Relaxed crystal structures

RbCrTe (P4/nmm), relaxed in r2SCAN+rVV10:
{"group": "P4/nmm", "origin": 2, "cell": {"a": 4.75, "c": 8.241}, "sites": [["Cr", "2a", 0.75, 0.25, 0], ["Rb", "2c", 0.25, 0.25, 0.6552], ["Te", "2c", 0.25, 0.25, 0.1888]]}

Rb2Cr3Te4 (Ibam), relaxed in r2SCAN+rVV10:
{"group": "Ibam", "cell": {"a": 6.408, "b": 12.684, "c": 14.417}, "sites": [["Rb", "8j", 0.2411, 0.1243, 0], ["Cr", "8g", 0, 0.2444, 0.25], ["Cr", "4b", 0.5, 0, 0.25], ["Te", "16k", 0.2402, 0.3728, 0.1433]]}

Rb2CrMnAs2 (Pccm), relaxed in r2SCAN+rVV10:
{"group": "Pccm", "cell": {"a": 6.307, "b": 7.847, "c": 6.319}, "sites": [["Cr", "2e", 0, 0, 0.25], ["Mn", "2f", 0.5, 0, 0.25], ["As", "4q", 0.2514, 0.1652, 0], ["Rb", "4q", 0.2493, 0.6461, 0]]}

Rb3CrMn2As3 (Cmme), relaxed in r2SCAN+rVV10:
{"group": "Cmme", "cell": {"a": 6.285, "b": 18.851, "c": 7.937}, "sites": [["Cr", "4a", 0.25, 0, 0], ["Mn", "8j", 0.25, 0.169, 0], ["As", "4g", 0, 0.25, 0.1784], ["As", "8m", 0, 0.0849, 0.8387], ["Rb", "4g", 0, 0.25, 0.6436], ["Rb", "8m", 0, 0.0826, 0.3525]]}

Rb3CrMn2P3 (Cmme), relaxed in r2SCAN+rVV10:
{"group": "Cmme", "cell": {"a": 6.064, "b": 18.185, "c": 7.843}, "sites": [["Cr", "4a", 0.25, 0, 0], ["Mn", "8j", 0.25, 0.1686, 0], ["P", "4g", 0, 0.25, 0.1698], ["P", "8m", 0, 0.0843, 0.8476], ["Rb", "4g", 0, 0.25, 0.643], ["Rb", "8m", 0, 0.0828, 0.3534]]}

Rb3CrMn2P3 (C2/m), relaxed in r2SCAN+rVV10:
{"group": "C2/m", "cell": {"a": 6.053, "b": 18.173, "c": 7.847, "beta": 90.03}, "sites": [["Cr", "4g", 0, 0.0851, 0], ["Mn", "4g", 0, 0.2506, 0], ["Mn", "4g", 0, 0.4162, 0], ["P", "4i", 0.2484, 0, 0.1528], ["P", "8j", 0.2501, 0.1671, 0.8382], ["Rb", "4i", 0.2514, 0, 0.6465], ["Rb", "8j", 0.2502, 0.1664, 0.3558]]}

Rb3Cr2H9 (R3m), relaxed in r2SCAN+rVV10:
{"group": "R3m", "cell": {"a": 5.915, "c": 21.527}, "sites": [["Rb", "3a", 0, 0, 0], ["Rb", "3a", 0, 0, 0.2394], ["Rb", "3a", 0, 0, 0.789], ["Cr", "3a", 0, 0, 0.405], ["Cr", "3a", 0, 0, 0.5188], ["H", "9b", 0.1344, 0.8656, 0.3601], ["H", "9b", 0.8693, 0.1307, 0.4619], ["H", "9b", 0.1407, 0.8593, 0.5604]]}

RbCrH3 (P63/mmc), relaxed in r2SCAN+rVV10:
{"group": "P6_3/mmc", "cell": {"a": 5.98, "c": 5.137}, "sites": [["Rb", "2c", "1/3", "2/3", 0.25], ["Cr", "2a", 0, 0, 0], ["H", "6h", 0.8689, 0.7378, 0.25]]}

RbCrH4 (C2/m), relaxed in r2SCAN+rVV10:
{"group": "C2/m", "cell": {"a": 7.399, "b": 7.465, "c": 9.8, "beta": 96.67}, "sites": [["Rb", "2b", 0, 0.5, 0], ["Rb", "4i", 0.2277, 0.5, 0.4001], ["Cr", "2a", 0, 0, 0], ["Cr", "4i", 0.1308, 0, 0.2403], ["H", "4i", 0.8977, 0, 0.1508], ["H", "8j", 0.1457, 0.1507, 0.0936], ["H", "4i", 0.3534, 0, 0.2947], ["H", "8j", 0.0863, 0.1548, 0.3543]]}

Rb2CrH4 (P4/mmm), relaxed in r2SCAN:
{"group": "P4/mmm", "cell": {"a": 6.358, "c": 3.759}, "sites": [["Rb", "2e", 0, 0.5, 0.5], ["Cr", "1a", 0, 0, 0], ["H", "4j", 0.1967, 0.1967, 0]]}

RbCrCl3 (C2/c), relaxed in PBE+U:
{"group": "C2/c", "cell": {"a": 12.551, "b": 7.203, "c": 13.016, "beta": 95.91}, "sites": [["Rb", "8f", 0.1665, 0.4768, 0.3678], ["Cr", "4a", 0, 0, 0], ["Cr", "4e", 0, 0.9554, 0.25], ["Cl", "8f", 0.0756, 0.1952, 0.1446], ["Cl", "8f", 0.0814, 0.2758, 0.6501], ["Cl", "8f", 0.1633, 0.015, 0.9191]]}
